Relaxed structures from a DFT study of the aqueous cleavage of the Si-C bond of Si(OH)3-CH3 (a cluster model of a low-k organosilicate) by two HF; 3 further explicit waters, its parts already together

They can include metastable forms and fragments. Learned potentials proposed many of the starting structures.

The reactants' complex (1 C, 2 F, 14 H, 6 O and 1 Si atoms, singlet), relaxed in B3LYP-D4 in a continuum of water:
24
pbc="F F F"
O -1.023 -0.831 1.377
Si -1.681 -0.215 -0.017
O -1.033 -1.071 -1.244
O -1.172 1.371 -0.025
C -3.515 -0.332 -0.087
F 2.608 0.658 2.069
F 2.445 1.337 -1.842
O 1.445 2.167 0.16
O 1.681 -1.217 -1.423
O 1.663 -1.384 1.289
H -1.25 -0.414 2.223
H -0.05 -1.131 -1.351
H -1.585 1.981 -0.656
H -3.837 -1.386 -0.084
H -3.899 0.143 -1.005
H -3.97 0.174 0.778
H 1.785 -1.401 0.304
H 2.009 1.716 -0.965
H 0.495 1.886 0.148
H 1.861 1.686 0.914
H 2.088 -1.868 -2.016
H 2.039 -0.338 -1.686
H 2.207 -0.262 1.735
H 0.688 -1.269 1.405

The products' complex (1 C, 2 F, 14 H, 6 O and 1 Si atoms, singlet), relaxed in B3LYP-D4 in a continuum of water:
24
pbc="F F F"
O -0.665 -0.145 1.3
Si 0.896 -0.541 1.485
O 1.37 0.312 2.788
O 1.812 -0.363 0.166
C 0.241 -3.053 -1.571
F 1.746 1.986 -1.02
F 1.025 -2.108 1.835
O -0.565 2.482 -0.986
O -1.717 -0.007 -1.172
O -1.259 2.606 1.612
H -1.081 -0.184 0.398
H 2.278 0.227 3.114
H 1.836 0.516 -0.292
H 0.419 -2.139 -2.157
H -0.531 -2.856 -0.814
H -0.096 -3.859 -2.239
H 1.174 -3.351 -1.073
H 0.687 2.232 -1.012
H -1.02 1.628 -1.191
H -0.809 2.657 -0.033
H -2.682 -0.083 -1.254
H -1.351 -0.649 -1.801
H -1.086 1.646 1.721
H -0.622 3.045 2.195

An intermediate (1 C, 2 F, 14 H, 6 O and 1 Si atoms, singlet), relaxed in B3LYP-D4 in a continuum of water:
24
pbc="F F F"
O 0.231 1.092 -0.045
Si 1.278 0.029 0.373
O 2.619 -0.203 -0.443
O 1.209 -0.857 1.674
C -0.578 -1.98 -1.154
F -2.984 -0.666 1.887
F 0.496 2.491 -2.012
O -2.422 0.992 0.246
O 2.918 1.205 -2.598
O -0.714 -0.978 3.315
H 0.365 1.922 -1.187
H 2.785 0.338 -1.293
H 0.412 -0.871 2.334
H -0.884 -2.982 -1.489
H -0.963 -1.811 -0.139
H 0.524 -1.951 -1.172
H -2.751 0.055 1.183
H -0.978 -1.217 -1.836
H -2.719 1.872 0.529
H -1.43 1.051 0.163
H 3.694 1.787 -2.564
H 2.144 1.805 -2.585
H -1.573 -0.865 2.846
H -0.679 -0.261 3.967

An intermediate (1 C, 2 F, 14 H, 6 O and 1 Si atoms, singlet), relaxed in B3LYP-D4 in a continuum of water:
24
pbc="F F F"
O -0.503 -2.873 0.367
Si -0.528 -1.401 1.142
O 0.93 -0.569 1.285
O -0.559 -0.591 -0.749
C -2.122 -0.489 1.439
F 2.906 1.51 -1.484
F -0.376 -2.127 2.662
O -1.099 2.101 -0.833
O 1.685 -0.833 -2.185
O 1.393 1.89 0.316
H -0.626 -2.847 -0.592
H 1.385 -0.729 2.126
H -0.81 0.363 -0.803
H -1.936 0.596 1.478
H -2.842 -0.67 0.626
H -2.584 -0.79 2.39
H 2.218 -0.031 -1.987
H 2.225 -1.577 -1.877
H -1.199 2.523 -1.701
H -1.85 2.413 -0.303
H 0.289 -0.684 -1.273
H 2.243 1.703 -0.686
H 0.517 2.12 -0.077
H 1.243 0.991 0.719

An intermediate (1 C, 2 F, 14 H, 6 O and 1 Si atoms, singlet), relaxed in B3LYP-D4 in a continuum of water:
24
pbc="F F F"
O -0.296 0.626 1.118
Si 0.148 -0.922 0.536
O -0.37 -1.279 -1.039
O -1.399 -1.644 1.16
C 1.265 -2.029 1.55
F -3.61 -0.878 0.591
F 1.54 -0.148 -0.201
O -0.291 2.504 -0.637
O -1.019 0.934 -2.523
O 2.26 2.339 -0.91
H -1.116 0.62 1.634
H -1.163 -1.834 -1.063
H -1.37 -1.98 2.067
H 1.798 -2.718 0.873
H 2.034 -1.427 2.059
H 0.738 -2.635 2.302
H -2.67 -1.202 0.84
H -0.759 0.083 -2.083
H 0.717 2.617 -0.771
H -0.343 1.817 0.126
H -0.465 0.998 -3.316
H -0.611 1.97 -1.462
H 2.188 1.403 -0.615
H 2.796 2.786 -0.236
